Relaxed structures from a DFT study of W on Ga's site in GaN (P63mc)

They can include metastable forms and reference structures, such as a clean host or a free molecule. Learned potentials proposed many of the starting structures, and made any amorphous part.

A periodic cell (Ga149N150W, charge +3), relaxed in r2SCAN:
300
Lattice="15.919 0 0 -7.9595 13.7863 0 0 0 15.5531" pbc="T T T"
Ga 6.383 1.841 0
Ga 9.533 1.841 0
Ga 3.276 1.879 0.028
Ga 12.64 1.879 0.028
Ga 4.802 4.611 0.003
Ga 7.958 4.599 -0.001
Ga 11.114 4.612 0.003
Ga -1.675 4.657 0.028
Ga 1.672 4.656 0.028
Ga -3.196 7.366 0
Ga -0.001 7.369 0.007
Ga 3.193 7.366 0
Ga 6.369 7.351 -0.001
Ga 9.547 7.351 -0.001
Ga -4.771 10.094 0
Ga -1.59 10.112 0
Ga 1.587 10.112 0
Ga 4.768 10.094 0
Ga 7.958 10.078 0.003
Ga -6.357 12.766 0.028
Ga 6.354 12.766 0.028
Ga -3.172 12.86 0.007
Ga -0.001 12.864 0
Ga 3.169 12.86 0.007
N -0.002 1.838 1.841
N 6.367 1.84 1.949
N 9.549 1.84 1.949
N 7.958 4.596 1.95
N -3.187 7.352 1.949
N 3.184 7.353 1.949
N 6.366 7.353 1.95
N 9.55 7.353 1.95
N -4.778 10.109 1.949
N 4.776 10.109 1.949
N 3.185 1.841 1.954
N 12.731 1.841 1.954
N -1.597 4.596 1.954
N 1.594 4.596 1.954
N 4.773 4.595 1.951
N 11.143 4.595 1.951
N -0.001 7.352 1.954
N -1.594 10.11 1.951
N 1.591 10.11 1.951
N 7.958 10.112 1.951
N -6.37 12.864 1.954
N -3.186 12.868 1.954
N -0.001 12.868 1.951
N 3.184 12.868 1.954
N 6.367 12.864 1.954
Ga 1.676 0.87 2.634
Ga 4.802 0.91 2.607
Ga 7.958 0.916 2.597
Ga 11.114 0.91 2.607
Ga 14.24 0.87 2.634
Ga 3.2 3.687 2.617
Ga 6.372 3.679 2.598
Ga 9.544 3.679 2.598
Ga 12.716 3.687 2.618
Ga -0.001 3.775 2.633
Ga 4.779 6.438 2.598
Ga 7.958 6.434 2.595
Ga 11.137 6.438 2.598
Ga -1.599 6.462 2.607
Ga 1.596 6.462 2.607
Ga -3.183 9.193 2.597
Ga -0.001 9.199 2.597
Ga 3.18 9.193 2.597
Ga 6.365 9.185 2.598
Ga 9.551 9.185 2.598
Ga -4.755 11.929 2.607
Ga -1.587 11.945 2.597
Ga 1.584 11.945 2.597
Ga 4.752 11.929 2.607
Ga 7.958 11.928 2.618
N 1.585 0.923 4.543
N 4.772 0.92 4.549
N 7.958 0.919 4.544
N 11.144 0.92 4.548
N 14.331 0.923 4.543
N -0.001 3.67 4.542
N 6.366 3.676 4.545
N 9.551 3.676 4.545
N -1.592 6.432 4.548
N 1.59 6.432 4.548
N 4.774 6.434 4.545
N 7.958 6.434 4.543
N 11.143 6.434 4.545
N -3.185 9.191 4.544
N -0.001 9.19 4.545
N 3.182 9.191 4.544
N 6.366 9.192 4.545
N 9.55 9.192 4.545
N -1.594 11.949 4.545
N 1.591 11.949 4.545
N -4.779 11.95 4.549
N 4.776 11.95 4.548
N 3.182 3.676 4.553
N 12.735 3.676 4.553
N 7.958 11.949 4.553
Ga -0.001 1.838 5.202
Ga 3.194 1.843 5.201
Ga 6.371 1.841 5.19
Ga 9.545 1.841 5.19
Ga 12.722 1.843 5.2
Ga -1.603 4.603 5.2
Ga 1.601 4.603 5.2
Ga 4.783 4.601 5.192
Ga 7.958 4.598 5.187
Ga 11.133 4.601 5.192
Ga -3.19 7.356 5.19
Ga -0.001 7.359 5.192
Ga 3.187 7.356 5.19
Ga 6.368 7.352 5.187
Ga 9.548 7.352 5.187
Ga -4.777 10.105 5.19
Ga -1.593 10.11 5.188
Ga 1.59 10.11 5.188
Ga 4.774 10.105 5.19
Ga 7.958 10.1 5.192
Ga -6.367 12.855 5.201
Ga -3.18 12.865 5.192
Ga -0.001 12.867 5.188
Ga 3.177 12.865 5.192
Ga 6.365 12.855 5.2
N -0.001 1.838 7.145
N 3.181 1.838 7.144
N 6.366 1.839 7.139
N 9.55 1.839 7.139
N 12.735 1.838 7.144
N -1.592 4.595 7.144
N 1.589 4.595 7.144
N 4.774 4.596 7.14
N 7.958 4.596 7.137
N 11.142 4.596 7.14
N -3.185 7.353 7.139
N -0.001 7.353 7.14
N 3.183 7.353 7.139
N 6.366 7.353 7.137
N 9.55 7.353 7.137
N -4.778 10.11 7.139
N -1.594 10.11 7.137
N 1.591 10.11 7.137
N 4.775 10.11 7.139
N 7.958 10.11 7.14
N -6.369 12.869 7.144
N -3.185 12.868 7.14
N -0.001 12.868 7.137
N 3.183 12.868 7.14
N 6.366 12.869 7.144
Ga 1.595 0.917 7.781
Ga 4.781 0.917 7.777
Ga 7.958 0.918 7.776
Ga 11.135 0.917 7.777
Ga 14.321 0.917 7.781
Ga -0.001 3.682 7.781
Ga 3.188 3.68 7.777
Ga 6.369 3.677 7.777
Ga 9.547 3.677 7.777
Ga 12.728 3.68 7.777
Ga -1.594 6.441 7.777
Ga 1.591 6.441 7.777
Ga 4.776 6.436 7.777
Ga 7.958 6.434 7.775
Ga 11.14 6.436 7.777
Ga -3.184 9.192 7.776
Ga -0.001 9.194 7.776
Ga 3.181 9.192 7.776
Ga 6.365 9.188 7.777
Ga 9.551 9.188 7.777
Ga -4.772 11.944 7.777
Ga -1.59 11.947 7.776
Ga 1.588 11.947 7.776
Ga 4.769 11.944 7.777
Ga 7.958 11.942 7.777
N 1.593 0.918 9.745
N 4.776 0.919 9.732
N 7.958 0.918 9.729
N 11.14 0.919 9.732
N 14.323 0.918 9.744
N -0.001 3.68 9.744
N 3.184 3.678 9.735
N 6.367 3.676 9.73
N 9.549 3.676 9.73
N 12.732 3.678 9.735
N -1.594 6.436 9.732
N 1.591 6.436 9.732
N 4.774 6.435 9.73
N 7.958 6.434 9.728
N 11.142 6.434 9.73
N -3.184 9.192 9.729
N -0.001 9.192 9.729
N 3.182 9.192 9.729
N 6.366 9.191 9.73
N 9.55 9.191 9.73
N -4.776 11.947 9.732
N -1.593 11.948 9.729
N 1.59 11.948 9.729
N 4.773 11.947 9.732
N 7.958 11.946 9.735
Ga -0.001 1.838 10.335
Ga 3.197 1.842 10.353
Ga 6.372 1.84 10.363
Ga 9.544 1.84 10.363
Ga 12.719 1.843 10.353
Ga -1.604 4.606 10.353
Ga 1.601 4.606 10.353
Ga 4.783 4.601 10.363
Ga 7.958 4.598 10.364
Ga 11.133 4.601 10.363
Ga -3.19 7.357 10.363
Ga -0.001 7.359 10.363
Ga 3.187 7.357 10.363
Ga 6.368 7.352 10.364
Ga 9.548 7.352 10.364
Ga -4.776 10.105 10.363
Ga -1.592 10.111 10.364
Ga 1.59 10.111 10.364
Ga 4.773 10.105 10.363
Ga 7.958 10.1 10.363
Ga -6.365 12.853 10.353
Ga -3.18 12.864 10.363
Ga -0.001 12.866 10.364
Ga 3.177 12.864 10.363
Ga 6.363 12.853 10.353
N -0.001 1.838 12.34
N 3.188 1.842 12.33
N 6.367 1.84 12.321
N 9.549 1.84 12.321
N 12.728 1.842 12.33
N -1.599 4.599 12.33
N 1.596 4.599 12.33
N 4.776 4.597 12.322
N 7.958 4.597 12.32
N 11.14 4.597 12.322
N -3.187 7.353 12.321
N -0.001 7.354 12.321
N 3.184 7.353 12.321
N 6.367 7.353 12.32
N 9.549 7.353 12.32
N -4.778 10.109 12.321
N -1.593 10.11 12.32
N 1.59 10.11 12.32
N 4.775 10.109 12.321
N 7.958 10.108 12.322
N -6.369 12.861 12.33
N -3.185 12.867 12.321
N -0.001 12.867 12.32
N 3.182 12.867 12.321
N 6.366 12.861 12.33
Ga 1.613 0.907 12.851
Ga 4.792 0.912 12.949
Ga 11.125 0.912 12.949
Ga 14.304 0.907 12.851
Ga -0.001 3.702 12.851
Ga 3.198 3.685 12.949
Ga 12.718 3.685 12.949
Ga -1.595 6.453 12.949
Ga 1.593 6.452 12.949
Ga -4.762 11.937 12.949
Ga 4.759 11.937 12.949
Ga 7.958 11.93 12.949
Ga 7.958 0.916 12.952
Ga 6.372 3.678 12.954
Ga 9.544 3.678 12.954
Ga 4.778 6.438 12.954
Ga 7.958 6.434 12.956
Ga 11.138 6.438 12.954
Ga -3.183 9.193 12.952
Ga -0.001 9.197 12.955
Ga 3.18 9.193 12.952
Ga 6.364 9.186 12.954
Ga 9.552 9.186 12.954
Ga -1.588 11.945 12.955
Ga 1.585 11.945 12.955
N 1.543 0.947 14.938
N 4.773 0.913 14.909
N 7.958 0.915 14.908
N 11.143 0.913 14.909
N 14.373 0.947 14.938
N -0.001 3.622 14.938
N 3.184 3.677 14.912
N 6.367 3.673 14.911
N 9.549 3.673 14.911
N 12.733 3.677 14.912
N -1.588 6.436 14.909
N 1.585 6.436 14.909
N 4.772 6.436 14.911
N 7.958 6.434 14.911
N 11.144 6.436 14.911
N -3.181 9.193 14.908
N -0.001 9.191 14.911
N 3.178 9.194 14.908
N 6.363 9.192 14.911
N 9.553 9.192 14.911
N -1.593 11.949 14.911
N 1.591 11.948 14.911
N 7.958 11.947 14.912
N -4.772 11.952 14.909
N 4.769 11.952 14.909
W -0.002 1.838 15.524

A periodic cell (Ga149N150W, charge +2, net moment 1 μB), relaxed in r2SCAN:
300
Lattice="15.919 0 0 -7.9595 13.7863 0 0 0 15.5531" pbc="T T T"
Ga 6.381 1.838 0.001
Ga 9.541 1.839 0
Ga 3.254 1.857 0.018
Ga 12.676 1.859 0.016
Ga 1.645 4.649 0.018
Ga 4.789 4.603 0.002
Ga 7.955 4.596 0
Ga 11.12 4.604 0.003
Ga -1.666 4.653 0.029
Ga 6.366 7.349 0
Ga 9.546 7.35 0
Ga -3.197 7.365 0.003
Ga -0.005 7.368 0.007
Ga 3.19 7.365 0.001
Ga -4.772 10.093 0.003
Ga -1.591 10.111 0.001
Ga 1.59 10.113 0
Ga 4.772 10.101 0
Ga 7.955 10.086 0.003
Ga -6.356 12.775 0.029
Ga 6.355 12.805 0.017
Ga -3.174 12.856 0.006
Ga 0.001 12.865 0
Ga 3.175 12.862 0.003
N 0.017 1.849 1.885
N 3.192 1.84 1.951
N 6.37 1.839 1.951
N 9.555 1.839 1.95
N 12.741 1.841 1.951
N -1.596 4.6 1.964
N 1.597 4.603 1.952
N 4.774 4.595 1.951
N 7.958 4.595 1.951
N 11.143 4.595 1.953
N -3.187 7.353 1.953
N -0.001 7.354 1.955
N 3.185 7.356 1.951
N 6.366 7.353 1.951
N 9.55 7.352 1.952
N -4.777 10.108 1.953
N -1.593 10.11 1.953
N 1.593 10.111 1.952
N 4.778 10.113 1.95
N 7.959 10.111 1.953
N -6.367 12.863 1.964
N -3.184 12.866 1.955
N 0.001 12.868 1.952
N 3.186 12.869 1.952
N 6.373 12.873 1.952
Ga 1.65 0.895 2.62
Ga 4.797 0.912 2.603
Ga 7.963 0.917 2.595
Ga 11.133 0.915 2.6
Ga 14.295 0.902 2.611
Ga 0.007 3.741 2.621
Ga 3.196 3.684 2.608
Ga 6.371 3.677 2.596
Ga 9.547 3.677 2.596
Ga 12.723 3.683 2.611
Ga 4.778 6.437 2.596
Ga 7.958 6.433 2.594
Ga 11.139 6.436 2.597
Ga -1.597 6.454 2.607
Ga 1.596 6.457 2.603
Ga -3.183 9.192 2.598
Ga 0 9.198 2.596
Ga 3.184 9.196 2.595
Ga 6.366 9.187 2.596
Ga 9.551 9.186 2.597
Ga -4.761 11.935 2.607
Ga -1.587 11.946 2.596
Ga 1.59 11.947 2.595
Ga 4.767 11.942 2.601
Ga 7.959 11.935 2.611
N 1.588 0.922 4.544
N 4.774 0.919 4.548
N 7.96 0.919 4.544
N 11.147 0.921 4.546
N 14.333 0.923 4.543
N 0 3.673 4.544
N 3.182 3.676 4.549
N 6.366 3.676 4.545
N 9.551 3.676 4.545
N 1.591 6.433 4.548
N 4.774 6.433 4.545
N 7.958 6.433 4.544
N 11.143 6.434 4.546
N -3.184 9.191 4.547
N 0 9.192 4.546
N 3.184 9.192 4.545
N 6.367 9.191 4.545
N 9.551 9.191 4.546
N -1.592 11.949 4.546
N 1.593 11.949 4.544
N 4.778 11.951 4.546
N 12.735 3.676 4.552
N -1.592 6.434 4.551
N -4.776 11.949 4.551
N 7.959 11.949 4.552
Ga 0 1.839 5.199
Ga 3.191 1.841 5.196
Ga 6.371 1.84 5.188
Ga 9.549 1.84 5.187
Ga 12.731 1.84 5.194
Ga -1.599 4.601 5.195
Ga 1.598 4.601 5.196
Ga 4.781 4.599 5.189
Ga 7.959 4.597 5.186
Ga 11.137 4.599 5.189
Ga -3.188 7.355 5.19
Ga 0 7.358 5.191
Ga 3.187 7.356 5.188
Ga 6.368 7.352 5.186
Ga 9.549 7.352 5.186
Ga -4.776 10.106 5.19
Ga -1.592 10.111 5.188
Ga 1.592 10.111 5.186
Ga 4.776 10.108 5.187
Ga 7.959 10.103 5.189
Ga -6.367 12.86 5.195
Ga -3.18 12.865 5.191
Ga 0.001 12.867 5.186
Ga 3.182 12.866 5.188
Ga 6.367 12.863 5.194
N 0.001 1.839 7.146
N 3.182 1.838 7.144
N 6.367 1.838 7.138
N 9.551 1.839 7.137
N 12.737 1.838 7.143
N -1.59 4.595 7.143
N 1.59 4.595 7.144
N 4.775 4.595 7.139
N 7.959 4.595 7.137
N 11.142 4.596 7.139
N -3.185 7.353 7.14
N 0 7.353 7.141
N 3.183 7.353 7.139
N 6.367 7.353 7.137
N 9.55 7.352 7.138
N -4.777 10.11 7.14
N -1.593 10.11 7.138
N 1.592 10.11 7.137
N 4.776 10.11 7.137
N 7.959 10.11 7.139
N -6.368 12.869 7.143
N -3.184 12.867 7.141
N 0 12.868 7.137
N 3.184 12.868 7.137
N 6.368 12.87 7.143
Ga 1.594 0.918 7.782
Ga 4.78 0.917 7.777
Ga 7.96 0.918 7.775
Ga 11.139 0.917 7.775
Ga 14.325 0.918 7.782
Ga -0.001 3.68 7.782
Ga 3.187 3.679 7.778
Ga 6.369 3.677 7.776
Ga 9.549 3.677 7.776
Ga 12.731 3.679 7.776
Ga -1.593 6.439 7.777
Ga 1.592 6.439 7.777
Ga 4.776 6.435 7.776
Ga 7.959 6.433 7.776
Ga 11.141 6.435 7.777
Ga -3.183 9.192 7.777
Ga 0 9.194 7.776
Ga 3.183 9.192 7.775
Ga 6.366 9.189 7.776
Ga 9.551 9.189 7.777
Ga -4.773 11.945 7.777
Ga -1.59 11.947 7.776
Ga 1.59 11.948 7.775
Ga 4.772 11.946 7.774
Ga 7.959 11.944 7.776
N 1.592 0.918 9.744
N 4.777 0.918 9.732
N 7.959 0.918 9.729
N 11.141 0.918 9.728
N 14.327 0.92 9.744
N -0.001 3.678 9.745
N 3.184 3.677 9.734
N 6.367 3.676 9.73
N 9.55 3.676 9.729
N 12.733 3.679 9.731
N -1.593 6.436 9.732
N 1.591 6.436 9.732
N 4.775 6.434 9.73
N 7.958 6.433 9.729
N 11.142 6.434 9.73
N -3.184 9.191 9.73
N -0.001 9.192 9.73
N 3.182 9.191 9.729
N 6.366 9.19 9.729
N 9.551 9.19 9.73
N -4.775 11.947 9.732
N -1.592 11.948 9.73
N 1.591 11.948 9.728
N 4.773 11.947 9.728
N 7.96 11.945 9.731
Ga 0.001 1.839 10.355
Ga 3.194 1.841 10.358
Ga 6.371 1.839 10.364
Ga 9.547 1.839 10.363
Ga 12.723 1.843 10.354
Ga -1.602 4.604 10.359
Ga 1.599 4.604 10.358
Ga 4.781 4.599 10.365
Ga 7.958 4.597 10.365
Ga 11.136 4.599 10.365
Ga -3.189 7.355 10.365
Ga -0.002 7.358 10.365
Ga 3.186 7.356 10.364
Ga 6.368 7.352 10.365
Ga 9.549 7.351 10.366
Ga -4.776 10.105 10.365
Ga -1.592 10.11 10.366
Ga 1.591 10.111 10.365
Ga 4.774 10.106 10.363
Ga 7.959 10.102 10.365
Ga -6.366 12.855 10.358
Ga -3.181 12.864 10.365
Ga 0 12.867 10.365
Ga 3.18 12.865 10.362
Ga 6.365 12.855 10.354
N 3.19 1.84 12.328
N 6.368 1.838 12.321
N 9.549 1.839 12.32
N 12.726 1.844 12.318
N -1.599 4.601 12.329
N 1.596 4.601 12.329
N 4.774 4.595 12.322
N 7.957 4.595 12.32
N 11.14 4.597 12.322
N -3.188 7.353 12.321
N -0.003 7.354 12.322
N 3.184 7.354 12.321
N 6.366 7.351 12.32
N 9.548 7.351 12.321
N -4.778 10.107 12.321
N -1.593 10.11 12.321
N 1.591 10.11 12.32
N 4.775 10.108 12.32
N 7.958 10.107 12.322
N -6.367 12.858 12.328
N -3.185 12.865 12.322
N -0.001 12.867 12.32
N 3.183 12.867 12.319
N 6.367 12.857 12.318
N 0.004 1.841 12.355
Ga 1.618 0.902 12.887
Ga 11.13 0.915 12.949
Ga 14.3 0.904 12.881
Ga -0.002 3.707 12.887
Ga 4.765 11.939 12.949
Ga 4.79 0.911 12.952
Ga 7.96 0.916 12.955
Ga 3.192 3.682 12.952
Ga 6.37 3.676 12.956
Ga 9.545 3.677 12.956
Ga 12.721 3.682 12.954
Ga 4.776 6.436 12.956
Ga 7.957 6.433 12.958
Ga 11.138 6.436 12.958
Ga -1.598 6.45 12.955
Ga 1.592 6.451 12.952
Ga -3.184 9.192 12.956
Ga -0.001 9.196 12.957
Ga 3.181 9.193 12.955
Ga 6.365 9.186 12.956
Ga 9.551 9.186 12.958
Ga -4.765 11.936 12.955
Ga -1.588 11.945 12.957
Ga 1.588 11.947 12.956
Ga 7.957 11.934 12.955
N 1.58 0.882 14.937
N 4.778 0.91 14.91
N 7.96 0.915 14.91
N 11.144 0.915 14.908
N 14.349 0.929 14.886
N -0.036 3.689 14.942
N 3.173 3.671 14.913
N 6.363 3.672 14.912
N 9.546 3.674 14.911
N 12.727 3.675 14.915
N -1.596 6.447 14.913
N 1.586 6.442 14.91
N 4.769 6.432 14.912
N 7.956 6.432 14.912
N 11.142 6.434 14.913
N -3.182 9.193 14.911
N 0 9.193 14.912
N 3.181 9.194 14.91
N 6.362 9.188 14.911
N 9.551 9.189 14.913
N -4.768 11.938 14.913
N -1.591 11.948 14.912
N 1.592 11.949 14.911
N 7.954 11.941 14.915
N 4.772 11.95 14.908
W 0.023 1.853 15.491

A periodic cell (Ga149N150W, charge +1, net moment 2 μB), relaxed in r2SCAN:
300
Lattice="15.919 0 0 -7.9595 13.7863 0 0 0 15.5531" pbc="T T T"
Ga 3.239 1.847 0.014
Ga 6.379 1.84 0.002
Ga 9.539 1.84 0.002
Ga 12.678 1.847 0.014
Ga -1.628 4.64 0.014
Ga 1.627 4.64 0.014
Ga 4.785 4.601 0.002
Ga 7.959 4.598 0
Ga 11.133 4.601 0.002
Ga -3.192 7.362 0.002
Ga -0.001 7.363 0.003
Ga 3.19 7.362 0.002
Ga 6.369 7.352 0
Ga 9.549 7.352 0
Ga -4.772 10.099 0.002
Ga -1.591 10.111 0
Ga 1.59 10.111 0
Ga 4.77 10.099 0.002
Ga 7.959 10.099 0.002
Ga -6.348 12.814 0.014
Ga 6.347 12.814 0.014
Ga -3.176 12.862 0.003
Ga -0.001 12.866 0
Ga 3.174 12.862 0.003
N -0.001 1.838 1.937
N 3.187 1.839 1.957
N 6.368 1.839 1.954
N 9.55 1.839 1.954
N 12.731 1.839 1.957
N -1.595 4.598 1.957
N 1.593 4.598 1.957
N 4.775 4.595 1.953
N 7.959 4.596 1.953
N 11.143 4.595 1.953
N -3.185 7.353 1.954
N -0.001 7.353 1.954
N 3.184 7.353 1.954
N 6.367 7.353 1.953
N 9.55 7.353 1.953
N -4.777 10.109 1.954
N -1.593 10.11 1.953
N 1.591 10.11 1.953
N 4.775 10.109 1.954
N 7.959 10.11 1.953
N -6.367 12.864 1.957
N -3.185 12.867 1.954
N -0.001 12.868 1.953
N 3.183 12.867 1.954
N 6.366 12.864 1.957
Ga 1.611 0.908 2.607
Ga 4.784 0.916 2.6
Ga 7.959 0.918 2.595
Ga 11.133 0.916 2.6
Ga 14.307 0.908 2.607
Ga -0.001 3.699 2.607
Ga 3.189 3.68 2.603
Ga 6.369 3.677 2.595
Ga 9.549 3.677 2.595
Ga 12.729 3.68 2.603
Ga -1.594 6.443 2.6
Ga 1.593 6.443 2.6
Ga 4.777 6.435 2.595
Ga 7.959 6.434 2.594
Ga 11.141 6.435 2.595
Ga -3.183 9.192 2.595
Ga -0.001 9.194 2.594
Ga 3.182 9.192 2.595
Ga 6.366 9.189 2.595
Ga 9.551 9.189 2.595
Ga -4.769 11.942 2.6
Ga -1.59 11.947 2.594
Ga 1.589 11.947 2.594
Ga 4.767 11.942 2.6
Ga 7.959 11.942 2.603
N 1.59 0.92 4.549
N 4.775 0.919 4.549
N 7.959 0.919 4.546
N 11.143 0.919 4.549
N 14.328 0.92 4.549
N -0.001 3.675 4.549
N 6.367 3.676 4.546
N 9.551 3.676 4.546
N -1.592 6.433 4.549
N 1.591 6.433 4.549
N 4.775 6.434 4.546
N 7.959 6.434 4.545
N 11.143 6.434 4.546
N -3.184 9.191 4.546
N -0.001 9.191 4.545
N 3.183 9.191 4.546
N 6.367 9.191 4.546
N 9.551 9.191 4.546
N -4.777 11.949 4.549
N -1.593 11.948 4.545
N 1.591 11.948 4.545
N 4.775 11.949 4.549
N 3.183 3.676 4.55
N 12.735 3.676 4.55
N 7.959 11.949 4.55
Ga -0.001 1.838 5.193
Ga 3.186 1.839 5.192
Ga 6.369 1.839 5.187
Ga 9.549 1.839 5.187
Ga 12.731 1.839 5.192
Ga -1.595 4.598 5.192
Ga 1.593 4.598 5.192
Ga 4.778 4.597 5.187
Ga 7.959 4.596 5.185
Ga 11.14 4.597 5.187
Ga -3.186 7.354 5.187
Ga -0.001 7.355 5.188
Ga 3.185 7.354 5.187
Ga 6.368 7.352 5.185
Ga 9.55 7.352 5.185
Ga -4.776 10.108 5.187
Ga -1.592 10.11 5.186
Ga 1.591 10.11 5.186
Ga 4.775 10.108 5.187
Ga 7.959 10.107 5.187
Ga -6.367 12.864 5.192
Ga -3.182 12.866 5.188
Ga -0.001 12.867 5.186
Ga 3.181 12.866 5.188
Ga 6.366 12.864 5.192
N -0.001 1.838 7.145
N 3.182 1.837 7.143
N 6.367 1.839 7.138
N 9.55 1.839 7.138
N 12.736 1.837 7.143
N -1.591 4.595 7.143
N 1.59 4.595 7.143
N 4.776 4.596 7.138
N 7.959 4.596 7.137
N 11.142 4.596 7.138
N -3.185 7.353 7.138
N -0.001 7.354 7.139
N 3.184 7.353 7.138
N 6.367 7.353 7.137
N 9.55 7.353 7.137
N -4.777 10.11 7.138
N -1.593 10.11 7.138
N 1.591 10.11 7.138
N 4.775 10.11 7.138
N 7.959 10.109 7.138
N -6.368 12.869 7.143
N -3.184 12.867 7.139
N -0.001 12.867 7.138
N 3.182 12.867 7.139
N 6.367 12.869 7.143
Ga 1.591 0.919 7.783
Ga 4.778 0.918 7.776
Ga 7.959 0.918 7.776
Ga 11.14 0.918 7.776
Ga 14.326 0.919 7.783
Ga -0.001 3.677 7.783
Ga 3.186 3.678 7.776
Ga 6.368 3.677 7.776
Ga 9.55 3.677 7.776
Ga 12.732 3.678 7.776
Ga -1.593 6.437 7.776
Ga 1.592 6.437 7.776
Ga 4.776 6.434 7.776
Ga 7.959 6.434 7.776
Ga 11.142 6.434 7.776
Ga -3.184 9.191 7.776
Ga -0.001 9.192 7.776
Ga 3.182 9.191 7.776
Ga 6.367 9.19 7.776
Ga 9.551 9.19 7.776
Ga -4.774 11.946 7.776
Ga -1.591 11.947 7.776
Ga 1.59 11.947 7.776
Ga 4.772 11.946 7.776
Ga 7.959 11.945 7.776
N 1.59 0.92 9.744
N 4.777 0.918 9.729
N 7.959 0.918 9.729
N 11.14 0.918 9.729
N 14.328 0.92 9.744
N -0.001 3.675 9.744
N 3.186 3.678 9.729
N 6.367 3.677 9.729
N 9.55 3.677 9.729
N 12.732 3.678 9.729
N -1.593 6.436 9.729
N 1.591 6.436 9.729
N 4.776 6.434 9.729
N 7.959 6.434 9.729
N 11.142 6.434 9.729
N -3.184 9.191 9.729
N -0.001 9.192 9.729
N 3.182 9.191 9.729
N 6.367 9.19 9.729
N 9.551 9.19 9.729
N -4.774 11.947 9.729
N -1.592 11.948 9.729
N 1.591 11.948 9.729
N 4.773 11.947 9.729
N 7.959 11.945 9.729
Ga -0.001 1.838 10.375
Ga 3.192 1.842 10.36
Ga 6.37 1.839 10.365
Ga 9.548 1.839 10.365
Ga 12.725 1.842 10.36
Ga -1.6 4.602 10.36
Ga 1.599 4.602 10.36
Ga 4.779 4.598 10.367
Ga 7.959 4.597 10.367
Ga 11.139 4.598 10.367
Ga -3.187 7.355 10.365
Ga -0.001 7.356 10.366
Ga 3.185 7.355 10.365
Ga 6.368 7.352 10.367
Ga 9.55 7.352 10.367
Ga -4.776 10.107 10.365
Ga -1.592 10.11 10.366
Ga 1.591 10.11 10.366
Ga 4.774 10.107 10.365
Ga 7.959 10.106 10.367
Ga -6.367 12.858 10.36
Ga -3.182 12.866 10.366
Ga -0.001 12.867 10.366
Ga 3.181 12.866 10.366
Ga 6.365 12.858 10.36
N 3.195 1.843 12.318
N 6.37 1.84 12.319
N 9.548 1.84 12.319
N 12.723 1.843 12.318
N -1.602 4.603 12.318
N 1.601 4.603 12.318
N 4.777 4.596 12.322
N 7.959 4.596 12.321
N 11.141 4.596 12.322
N -3.187 7.355 12.319
N -0.001 7.354 12.321
N 3.186 7.355 12.319
N 6.368 7.352 12.321
N 9.55 7.352 12.321
N -4.776 10.107 12.319
N -1.593 10.11 12.321
N 1.591 10.11 12.321
N 4.775 10.107 12.319
N 7.959 10.108 12.322
N -6.366 12.855 12.318
N -3.184 12.867 12.321
N -0.001 12.867 12.321
N 3.182 12.867 12.321
N 6.365 12.855 12.318
N -0.001 1.838 12.371
Ga 1.625 0.9 12.915
Ga 14.293 0.9 12.915
Ga -0.001 3.715 12.915
Ga 4.787 0.917 12.955
Ga 7.959 0.918 12.957
Ga 11.13 0.917 12.955
Ga 3.19 3.68 12.958
Ga 6.37 3.677 12.959
Ga 9.548 3.677 12.959
Ga 12.728 3.68 12.958
Ga -1.597 6.446 12.955
Ga 1.595 6.446 12.955
Ga 4.777 6.436 12.959
Ga 7.959 6.434 12.959
Ga 11.141 6.436 12.959
Ga -3.184 9.191 12.957
Ga -0.001 9.194 12.959
Ga 3.182 9.191 12.957
Ga 6.366 9.188 12.959
Ga 9.551 9.188 12.959
Ga -4.768 11.939 12.955
Ga -1.59 11.947 12.959
Ga 1.589 11.947 12.959
Ga 4.767 11.939 12.955
Ga 7.959 11.941 12.958
N 1.645 0.888 14.901
N 4.79 0.914 14.91
N 7.959 0.916 14.911
N 11.127 0.914 14.91
N 14.272 0.888 14.901
N -0.001 3.739 14.901
N 3.182 3.676 14.916
N 6.368 3.676 14.913
N 9.55 3.676 14.913
N 12.735 3.676 14.916
N -1.596 6.449 14.91
N 1.595 6.449 14.91
N 4.775 6.435 14.913
N 7.959 6.434 14.913
N 11.143 6.435 14.913
N -3.182 9.192 14.911
N -0.001 9.193 14.912
N 3.181 9.192 14.911
N 6.366 9.191 14.913
N 9.552 9.191 14.913
N -4.765 11.937 14.91
N -1.59 11.947 14.912
N 1.589 11.947 14.912
N 4.763 11.937 14.91
N 7.959 11.949 14.916
W -0.001 1.838 15.462
